Relaxed structures from a DFT study of Si on Ga's site at the threading mixed (a+c) dislocation in GaN (P63mc)

They can include metastable forms and reference structures, such as a clean host or a free molecule. Learned potentials proposed many of the starting structures, and made any amorphous part.

The defect in the dipole's cell (Ga335N336Si, charge +1), relaxed in r2SCAN:
672
Lattice="19.2073 -19.3712 2.4399 18.9034 19.3712 -3.2153 0 0 10.3674" pbc="T T T"
N 21.712 9.217 -1.775
N 16.957 11.992 -1.84
N 23.339 11.999 -1.793
N 15.468 14.84 -1.766
N 20.174 11.985 -1.747
N 18.731 14.767 -1.639
N 21.925 14.765 -1.629
Ga 28.036 7.46 -1.525
Ga 13.679 10.151 -1.53
Ga 15.297 7.279 -1.371
Ga 26.449 10.17 -1.381
N 20.624 17.537 -1.419
N 17.436 17.57 -1.421
Ga 16.899 10.11 -1.258
Ga 15.346 12.941 -1.282
Ga 24.909 7.432 -1.212
Ga 23.301 10.163 -1.182
Ga 24.941 12.921 -1.188
Ga 26.611 4.727 -1.146
Ga 18.549 7.346 -1.135
Ga 21.757 7.39 -1.088
Ga 20.119 10.132 -1.142
Ga 18.583 12.896 -1.109
Ga 21.781 12.909 -1.083
Ga 17.163 15.698 -0.979
Ga 20.333 4.612 -0.916
Ga 23.504 4.653 -0.949
Ga 20.368 15.673 -0.925
Ga 28.592 2.102 -0.811
Ga 25.451 1.925 -0.717
Ga 19.078 18.451 -0.7
Ga 35.329 0.97 -0.619
Ga 32.182 1.25 -0.624
Ga 19.14 1.822 -0.627
Ga 22.297 1.87 -0.642
Ga 30.279 -0.51 -0.496
Ga 27.342 -0.787 -0.388
N 32.58 4.804 -0.407
Ga 24.21 -0.88 -0.342
N 7.077 4.646 -0.274
Ga 12.85 0.537 -0.125
Ga 34.163 3.781 -0.127
N 10.351 4.576 -0.104
N 8.862 7.405 -0.052
Ga 26.18 -3.626 0.01
Ga 9.881 0.842 0.033
Ga 6.73 0.914 0.043
Ga 29.386 -3.455 0.14
Ga 3.565 0.921 0.057
N 10.528 10.225 0.124
N 31.251 -4.375 0.194
N 29.532 4.833 0.231
N 12.117 7.322 0.235
Ga 16.79 -3.799 0.309
Ga 5.441 3.698 0.268
Ga 8.651 3.664 0.337
Ga 28.014 -6.36 0.367
N 13.716 4.403 0.41
N 27.97 7.487 0.415
N 13.735 10.148 0.444
Ga 7.208 6.473 0.46
Ga 11.925 3.571 0.563
N 15.332 7.269 0.602
N 26.402 10.193 0.563
N 12.202 -4.768 0.716
Ga 31.18 4.158 0.65
Ga 10.424 6.41 0.651
N 24.885 7.427 0.733
N 16.922 10.113 0.708
N 15.393 12.957 0.692
Ga 15.397 -6.586 0.823
Ga 31.267 -6.277 0.758
N 26.581 4.707 0.794
N 18.566 7.326 0.827
N 20.117 10.134 0.815
N 23.277 10.172 0.768
N 24.895 12.953 0.761
N 10.642 -7.432 0.872
N 17.13 4.498 0.929
Ga 29.598 6.635 0.862
N 21.757 7.377 0.865
Ga 12.08 9.194 0.889
N 18.583 12.915 0.851
N 21.754 12.931 0.87
N 33.433 -1.658 1.034
N 20.361 4.58 1.044
N 23.517 4.628 1.001
Ga 13.673 6.278 1.03
Ga 28.015 9.289 1.047
N 17.177 15.728 0.983
N 20.34 15.706 1.031
N 28.673 2.042 1.142
Ga 13.752 11.98 1.115
N 7.55 -7.381 1.228
Ga 13.845 -4.061 1.176
N 25.501 1.886 1.24
Ga 15.294 9.146 1.209
Ga 12.276 -6.58 1.323
N 9.225 -4.661 1.26
Ga 33.097 -3.537 1.272
N 35.344 1.015 1.339
N 32.204 1.303 1.323
N 19.171 1.778 1.332
N 22.336 1.836 1.315
Ga 26.495 6.549 1.299
Ga 24.878 9.258 1.333
N 19.045 18.493 1.255
N 30.199 -0.615 1.436
N 16.013 1.633 1.352
Ga 28.181 3.867 1.378
Ga 16.958 6.388 1.411
Ga 18.52 9.19 1.414
Ga 16.961 11.963 1.376
Ga 23.346 11.996 1.441
Ga 15.551 14.784 1.449
Ga 10.691 -9.233 1.485
N 6.16 -4.602 1.494
Ga 20.192 6.448 1.548
Ga 23.369 6.485 1.511
Ga 21.721 9.226 1.455
Ga 20.171 11.973 1.479
N 11.202 -1.982 1.56
N 24.255 -0.913 1.614
N 27.419 -0.828 1.584
Ga 15.607 3.503 1.591
Ga 18.739 14.74 1.585
Ga 21.917 14.748 1.601
N 8.057 -1.845 1.683
N 14.765 -1.365 1.701
N 17.906 -1.059 1.718
N 21.086 -0.964 1.653
Ga 18.811 3.648 1.742
Ga 25.129 3.746 1.663
Ga 9.164 -6.499 1.771
Ga 10.83 -3.82 1.843
N 4.893 -1.828 1.764
Ga 35.116 -0.865 1.762
N 12.833 0.569 1.804
Ga 21.995 3.7 1.761
N 34.126 3.844 1.807
Ga 17.441 17.538 1.805
Ga 20.609 17.515 1.808
N 23.014 -3.706 1.934
Ga 32.021 -0.59 1.898
N 19.868 -3.75 2.012
N 26.178 -3.659 1.967
N 29.168 -3.215 1.984
N 3.59 0.945 2.012
N 6.754 0.943 1.997
N 9.896 0.885 1.985
Ga 23.973 0.962 2.03
Ga 27.168 1.083 1.962
N 23.066 -14.721 2.127
Ga 7.768 -3.704 2.131
Ga 17.672 0.827 2.101
Ga 20.808 0.911 2.07
Ga 30.425 1.732 2.079
Ga 33.835 1.989 2.123
N 19.894 -14.722 2.192
N 21.623 -6.486 2.183
N 24.817 -6.45 2.168
N 16.769 -3.883 2.246
Si 28.958 -1.536 2.246
Ga 14.655 0.575 2.249
N 5.466 3.723 2.225
N 21.628 -11.979 2.269
N 24.83 -11.959 2.257
N 23.271 -9.221 2.26
N 26.496 -9.174 2.328
N 28.079 -6.33 2.337
Ga 4.634 -3.688 2.257
N 8.682 3.701 2.3
N 16.776 -14.661 2.379
N 18.472 -11.97 2.425
N 20.093 -9.247 2.353
N 18.474 -6.538 2.364
Ga 19.557 -1.884 2.432
Ga 22.72 -1.833 2.37
Ga 25.879 -1.779 2.351
Ga 12.881 -1.404 2.404
Ga 9.706 -1.002 2.385
N 7.231 6.491 2.42
Ga 19.604 -18.451 2.533
Ga 16.393 -2.036 2.527
Ga 3.346 -0.921 2.496
Ga 6.521 -0.928 2.453
N 11.959 3.597 2.523
N 31.038 3.757 2.458
N 16.938 -9.254 2.608
N 10.461 6.43 2.618
Ga 21.472 -15.682 2.727
N 15.338 -11.929 2.736
Ga 21.481 -4.62 2.681
Ga 24.639 -4.575 2.659
Ga 11.564 1.697 2.717
Ga 2.041 1.848 2.739
Ga 8.384 1.818 2.729
Ga 5.21 1.852 2.716
Ga 18.332 -15.677 2.838
Ga 23.237 -7.368 2.839
N 15.34 -6.558 2.761
N 31.386 -6.315 2.756
Ga 27.905 -4.397 2.75
Ga 32.665 4.666 2.85
N 29.543 6.548 2.8
Ga 20.06 -12.918 2.939
Ga 23.222 -12.903 2.854
Ga 21.696 -10.152 2.935
Ga 24.878 -10.114 2.913
Ga 20.087 -7.41 2.943
Ga 26.452 -7.295 2.893
Ga 18.384 -4.684 2.85
Ga 7.096 4.615 2.947
N 12.121 9.19 2.862
Ga 28.084 -10.106 3.048
N 13.787 -9.235 2.998
N 13.726 -3.776 2.994
N 13.734 6.291 3.008
N 27.969 9.251 2.988
Ga 18.551 -10.163 3.11
Ga 10.357 4.527 3.108
N 13.756 12.02 3.086
Ga 16.936 -12.886 3.168
N 12.204 -11.885 3.182
Ga 16.968 -7.438 3.225
Ga 29.68 -7.259 3.168
N 26.444 6.499 3.242
Ga 8.847 7.376 3.163
N 15.321 9.151 3.18
N 12.214 -6.523 3.263
Ga 15.316 -4.719 3.32
N 33.21 -3.536 3.251
N 28.089 3.76 3.319
N 24.851 9.239 3.279
Ga 10.489 10.174 3.333
N 16.973 11.981 3.342
Ga 15.414 -10.137 3.435
N 10.635 -9.2 3.427
N 16.983 6.371 3.377
Ga 12.079 7.284 3.445
N 18.532 9.188 3.375
N 21.713 9.217 3.408
N 20.18 11.982 3.436
N 23.342 11.998 3.39
N 15.519 14.822 3.416
N 15.538 3.516 3.527
Ga 29.68 4.764 3.493
N 20.181 6.425 3.505
N 23.334 6.456 3.461
N 18.747 14.763 3.546
Ga 13.836 -12.781 3.577
Ga 31.739 -4.647 3.608
N 25.057 3.701 3.608
Ga 13.756 4.408 3.647
N 21.931 14.764 3.556
Ga 13.84 -7.44 3.659
N 9.104 -6.458 3.714
N 35.109 -0.822 3.716
N 18.767 3.617 3.7
N 21.943 3.658 3.714
Ga 28.036 7.46 3.66
Ga 13.697 10.119 3.668
N 10.735 -3.736 3.778
N 32.078 -0.571 3.822
Ga 15.302 7.27 3.816
Ga 26.45 10.17 3.803
N 20.631 17.536 3.765
N 17.454 17.566 3.765
Ga 12.266 -10.095 3.854
N 27.053 1.046 3.909
Ga 16.907 10.103 3.929
Ga 15.372 12.925 3.911
Ga 12.35 -4.723 3.962
N 28.886 -1.462 3.974
N 20.75 0.86 4.023
N 23.9 0.906 3.985
N 30.33 1.441 3.985
Ga 26.61 4.73 4.039
Ga 18.551 7.343 4.049
Ga 24.909 7.433 3.972
Ga 20.122 10.13 4.043
Ga 23.302 10.163 4.002
Ga 24.943 12.92 3.996
Ga 10.709 -7.409 4.117
N 7.702 -3.655 4.077
N 17.621 0.786 4.05
N 33.842 2.084 4.075
Ga 17.085 4.547 4.144
Ga 21.756 7.391 4.096
Ga 18.592 12.893 4.076
Ga 21.784 12.908 4.101
N 4.585 -3.648 4.208
N 14.617 0.547 4.182
Ga 23.5 4.659 4.235
Ga 17.187 15.694 4.218
N 22.666 -1.887 4.325
N 25.826 -1.828 4.303
Ga 33.471 -1.713 4.255
N 12.826 -1.328 4.34
N 9.647 -0.949 4.344
Ga 20.332 4.612 4.268
Ga 20.376 15.673 4.261
N 19.506 -1.94 4.387
N 3.298 -0.88 4.45
N 6.463 -0.881 4.409
Ga 28.585 2.108 4.377
N 19.623 -18.423 4.489
Ga 7.577 -7.378 4.469
Ga 9.256 -4.686 4.504
N 16.39 -2.115 4.478
Ga 22.294 1.87 4.541
Ga 25.435 1.948 4.471
Ga 19.088 18.452 4.486
N 21.449 -4.661 4.634
N 24.663 -4.606 4.621
Ga 30.295 -0.482 4.624
Ga 35.341 0.974 4.564
Ga 32.219 1.255 4.595
Ga 15.988 1.707 4.575
Ga 19.14 1.82 4.557
N 21.488 -15.66 4.681
Ga 6.158 -4.618 4.73
N 11.501 1.783 4.675
N 1.995 1.889 4.692
N 5.167 1.893 4.671
N 8.344 1.867 4.685
N 18.333 -15.648 4.787
N 23.231 -12.888 4.809
N 23.225 -7.38 4.795
N 18.315 -4.742 4.795
N 27.987 -4.518 4.752
Ga 11.149 -2.07 4.794
Ga 24.211 -0.877 4.845
Ga 27.325 -0.732 4.767
N 32.551 4.769 4.782
N 20.051 -12.903 4.888
N 21.684 -10.149 4.886
N 24.883 -10.116 4.871
N 20.046 -7.43 4.891
N 26.456 -7.333 4.859
Ga 8.028 -1.88 4.909
Ga 14.736 -1.285 4.939
Ga 17.884 -0.999 4.94
Ga 21.056 -0.926 4.88
N 7.077 4.643 4.909
N 28.11 -10.111 5.014
Ga 4.87 -1.85 4.992
N 16.901 -12.87 5.11
N 18.515 -10.165 5.055
N 29.735 -7.293 5.144
Ga 12.85 0.536 5.059
Ga 34.163 3.782 5.059
N 10.353 4.574 5.08
N 8.86 7.396 5.131
Ga 18.086 -17.511 5.248
N 16.9 -7.473 5.168
Ga 19.862 -3.711 5.245
Ga 23.013 -3.671 5.161
Ga 26.23 -3.599 5.19
Ga 9.882 0.841 5.217
Ga 3.568 0.922 5.241
Ga 6.731 0.914 5.227
N 15.202 -4.812 5.257
N 10.525 10.202 5.305
Ga 19.946 -14.757 5.426
Ga 23.101 -14.749 5.355
N 15.354 -10.166 5.376
Ga 21.623 -6.46 5.414
Ga 24.802 -6.421 5.394
N 29.542 4.805 5.431
N 12.119 7.318 5.419
N 13.752 -12.86 5.517
Ga 21.657 -11.989 5.502
Ga 24.835 -11.975 5.481
Ga 23.274 -9.211 5.489
Ga 26.472 -9.191 5.547
Ga 28.021 -6.405 5.547
N 31.438 -4.489 5.453
Ga 16.793 -3.8 5.493
Ga 5.441 3.697 5.451
Ga 8.651 3.663 5.521
Ga 16.845 -14.716 5.618
Ga 20.117 -9.239 5.59
N 13.765 -7.478 5.599
Ga 18.494 -6.511 5.605
Ga 29.598 -3.857 5.58
N 13.72 4.402 5.596
Ga 7.206 6.468 5.644
N 27.974 7.478 5.599
N 13.729 10.161 5.637
Ga 18.519 -11.99 5.664
Ga 11.926 3.57 5.747
N 26.404 10.19 5.747
N 12.203 -10.134 5.793
Ga 10.425 6.407 5.835
N 15.331 7.272 5.788
Ga 16.981 -9.269 5.851
N 12.203 -4.768 5.9
Ga 31.171 4.072 5.873
N 24.888 7.423 5.918
N 16.921 10.115 5.893
N 15.381 12.954 5.874
N 24.895 12.951 5.945
Ga 15.393 -11.979 5.981
Ga 15.398 -6.586 6.007
Ga 31.322 -6.414 6.013
N 26.587 4.694 5.981
Ga 29.6 6.614 6.047
N 18.566 7.327 6.012
N 21.758 7.377 6.05
N 20.117 10.135 6
N 23.278 10.171 5.952
N 18.577 12.914 6.035
N 10.643 -7.432 6.056
N 17.129 4.499 6.114
Ga 12.081 9.192 6.075
N 21.752 12.931 6.054
Ga 13.843 -9.267 6.242
N 33.483 -1.678 6.211
N 20.361 4.58 6.228
N 23.518 4.626 6.186
Ga 13.674 6.279 6.214
Ga 28.016 9.282 6.23
N 17.139 15.72 6.176
N 20.328 15.705 6.216
N 28.642 2.005 6.325
Ga 13.714 12.025 6.308
Ga 12.271 -11.927 6.426
N 7.552 -7.381 6.412
N 9.226 -4.661 6.444
Ga 13.846 -4.061 6.36
N 25.49 1.879 6.432
Ga 15.287 9.156 6.394
N 19.036 18.49 6.44
Ga 12.277 -6.58 6.507
Ga 33.198 -3.552 6.513
N 30.286 -0.577 6.542
N 35.352 1.021 6.524
N 32.236 1.304 6.527
N 16.012 1.634 6.536
N 19.169 1.778 6.516
N 22.331 1.835 6.499
Ga 26.498 6.54 6.482
Ga 24.879 9.255 6.517
Ga 28.181 3.837 6.572
Ga 16.957 6.391 6.595
Ga 18.518 9.192 6.598
Ga 21.72 9.226 6.639
Ga 16.948 11.969 6.56
Ga 23.344 11.996 6.624
Ga 15.472 14.783 6.634
Ga 10.692 -9.234 6.67
N 6.163 -4.603 6.678
N 11.202 -1.982 6.744
N 27.373 -0.856 6.724
Ga 20.192 6.448 6.732
Ga 23.369 6.484 6.695
Ga 20.166 11.975 6.663
N 21.083 -0.966 6.837
N 24.243 -0.922 6.8
Ga 15.604 3.505 6.772
Ga 18.716 14.741 6.768
Ga 21.91 14.748 6.785
N 4.896 -1.828 6.947
N 8.058 -1.845 6.867
N 14.765 -1.365 6.885
N 17.905 -1.06 6.901
Ga 35.144 -0.859 6.949
Ga 18.81 3.648 6.926
Ga 21.994 3.699 6.944
Ga 25.129 3.74 6.851
Ga 9.165 -6.499 6.955
Ga 10.831 -3.82 7.027
N 12.833 0.569 6.988
N 34.134 3.857 6.992
Ga 17.426 17.533 6.988
Ga 20.602 17.514 6.992
N 23.033 -3.709 7.117
N 26.245 -3.671 7.148
Ga 32.089 -0.611 7.066
Ga 27.149 1.034 7.143
N 18.044 -17.46 7.202
N 19.874 -3.751 7.196
N 3.592 0.945 7.196
N 6.756 0.943 7.181
N 9.897 0.885 7.169
Ga 23.964 0.956 7.213
Ga 30.351 1.467 7.186
N 23.066 -14.723 7.31
Ga 7.77 -3.705 7.315
Ga 17.67 0.827 7.285
Ga 20.805 0.91 7.254
Ga 33.844 2.005 7.319
N 19.894 -14.722 7.375
N 24.826 -11.966 7.439
N 23.269 -9.223 7.443
N 21.624 -6.487 7.366
N 24.82 -6.457 7.351
N 16.771 -3.883 7.43
Ga 4.638 -3.688 7.442
N 29.527 -3.608 7.437
Ga 14.654 0.575 7.433
N 5.467 3.723 7.409
N 21.627 -11.979 7.452
N 20.091 -9.247 7.537
N 26.487 -9.197 7.509
N 18.473 -6.54 7.548
N 28.06 -6.413 7.507
Ga 25.88 -1.781 7.529
Ga 29.032 -1.677 7.463
N 8.683 3.702 7.483
N 16.774 -14.66 7.561
N 18.469 -11.97 7.608
Ga 19.555 -1.885 7.616
Ga 22.714 -1.837 7.555
Ga 12.881 -1.404 7.588
Ga 9.707 -1.002 7.568
Ga 6.522 -0.928 7.637
N 7.231 6.492 7.604
Ga 19.61 -18.45 7.717
Ga 16.392 -2.037 7.711
Ga 3.35 -0.921 7.68
N 11.959 3.598 7.707
N 31.058 3.756 7.691
N 16.933 -9.259 7.793
Ga 24.661 -4.58 7.836
N 10.461 6.432 7.802
Ga 21.472 -15.682 7.911
N 15.327 -11.941 7.922
N 15.339 -6.56 7.945
Ga 21.489 -4.622 7.864
Ga 11.564 1.698 7.901
Ga 2.044 1.848 7.923
Ga 8.384 1.819 7.913
Ga 5.212 1.853 7.9
Ga 18.332 -15.676 8.021
Ga 23.219 -12.906 8.038
Ga 23.236 -7.369 8.023
N 31.354 -6.33 7.962
Ga 18.387 -4.685 8.033
Ga 27.884 -4.518 7.982
Ga 32.666 4.688 8.027
N 29.54 6.551 7.983
N 12.113 9.198 8.047
Ga 20.058 -12.918 8.122
Ga 21.694 -10.152 8.118
Ga 24.87 -10.125 8.098
Ga 20.087 -7.41 8.127
Ga 26.435 -7.332 8.09
Ga 7.097 4.615 8.131
Ga 28.08 -10.118 8.234
N 13.784 -9.239 8.182
N 13.726 -3.777 8.178
N 13.732 6.296 8.192
N 27.967 9.252 8.171
Ga 18.549 -10.163 8.294
Ga 10.357 4.529 8.292
Ga 8.847 7.38 8.348
N 13.713 12.066 8.277
Ga 16.933 -12.886 8.352
N 12.198 -11.893 8.365
Ga 16.966 -7.441 8.409
Ga 29.669 -7.29 8.364
N 12.214 -6.525 8.447
N 33.124 -3.555 8.447
N 26.444 6.495 8.425
N 15.309 9.167 8.364
Ga 15.316 -4.721 8.504
N 28.088 3.746 8.51
N 24.85 9.238 8.463
Ga 10.485 10.194 8.518
Ga 15.409 -10.144 8.618
N 10.635 -9.203 8.611
Ga 31.388 -4.462 8.624
N 16.979 6.376 8.56
N 23.335 6.452 8.645
Ga 12.077 7.292 8.628
N 18.527 9.193 8.559
N 15.537 3.519 8.709
Ga 29.684 4.758 8.658
N 20.18 6.426 8.689
Ga 13.821 -12.806 8.757
Ga 13.839 -7.443 8.843
N 25.064 3.687 8.796
Ga 13.754 4.411 8.83
N 9.104 -6.459 8.898
N 35.092 -0.825 8.901
N 18.767 3.619 8.884
N 21.944 3.657 8.898
Ga 12.264 -10.103 9.038
N 10.735 -3.736 8.962
N 32.052 -0.593 9.006
Ga 12.35 -4.724 9.146
N 27.084 0.986 9.106
N 30.278 1.343 9.125
N 17.621 0.787 9.234
N 20.752 0.861 9.207
N 23.903 0.902 9.169
Ga 10.708 -7.412 9.3
N 7.7 -3.655 9.261
N 33.825 2.081 9.268
Ga 17.083 4.549 9.326
N 4.58 -3.649 9.393
N 28.94 -1.73 9.403
Ga 33.449 -1.728 9.438
N 14.616 0.548 9.366
N 22.662 -1.888 9.51
N 25.825 -1.838 9.492
N 12.825 -1.327 9.524
N 9.646 -0.949 9.528
N 19.504 -1.939 9.57
N 3.293 -0.881 9.634
N 6.461 -0.881 9.593
N 19.628 -18.422 9.673
Ga 7.577 -7.38 9.653
Ga 9.255 -4.687 9.688
N 16.389 -2.114 9.662
N 21.436 -4.664 9.815
N 24.624 -4.616 9.793
Ga 15.987 1.709 9.758
N 21.49 -15.66 9.864
Ga 6.156 -4.618 9.914
N 27.869 -4.553 9.919
N 11.5 1.783 9.859
N 1.991 1.888 9.877
N 5.165 1.893 9.855
N 8.343 1.868 9.869
N 18.336 -15.646 9.97
N 23.231 -12.888 9.993
N 23.218 -7.385 9.978
N 18.31 -4.742 9.978
Ga 11.149 -2.07 9.977
N 20.052 -12.902 10.072
N 21.682 -10.15 10.07
N 24.882 -10.118 10.057
N 20.044 -7.43 10.075
N 26.448 -7.337 10.054
Ga 8.026 -1.88 10.093
Ga 14.736 -1.284 10.123
Ga 17.882 -0.998 10.123
Ga 21.054 -0.925 10.064
N 18.515 -10.163 10.239
N 28.109 -10.109 10.199
Ga 4.867 -1.851 10.176
N 16.905 -12.865 10.293
N 29.708 -7.283 10.335
Ga 22.995 -3.674 10.345
Ga 18.092 -17.508 10.433
N 16.899 -7.471 10.351
N 15.2 -4.811 10.441
Ga 19.855 -3.71 10.429
Ga 23.103 -14.749 10.54
Ga 19.949 -14.756 10.609
N 15.356 -10.16 10.559
Ga 21.619 -6.46 10.598
Ga 24.794 -6.425 10.576
N 13.759 -12.842 10.696
Ga 21.657 -11.99 10.685
Ga 24.836 -11.975 10.666
Ga 23.273 -9.213 10.673
Ga 26.472 -9.187 10.733
Ga 16.851 -14.71 10.803
Ga 18.522 -11.988 10.848
Ga 20.117 -9.239 10.774
N 13.765 -7.477 10.783
Ga 18.493 -6.51 10.788
N 12.202 -10.132 10.977
Ga 16.983 -9.266 11.034
Ga 15.397 -11.971 11.161
Ga 13.843 -9.266 11.425
Ga 12.27 -11.926 11.607
N 18.036 -17.462 12.387
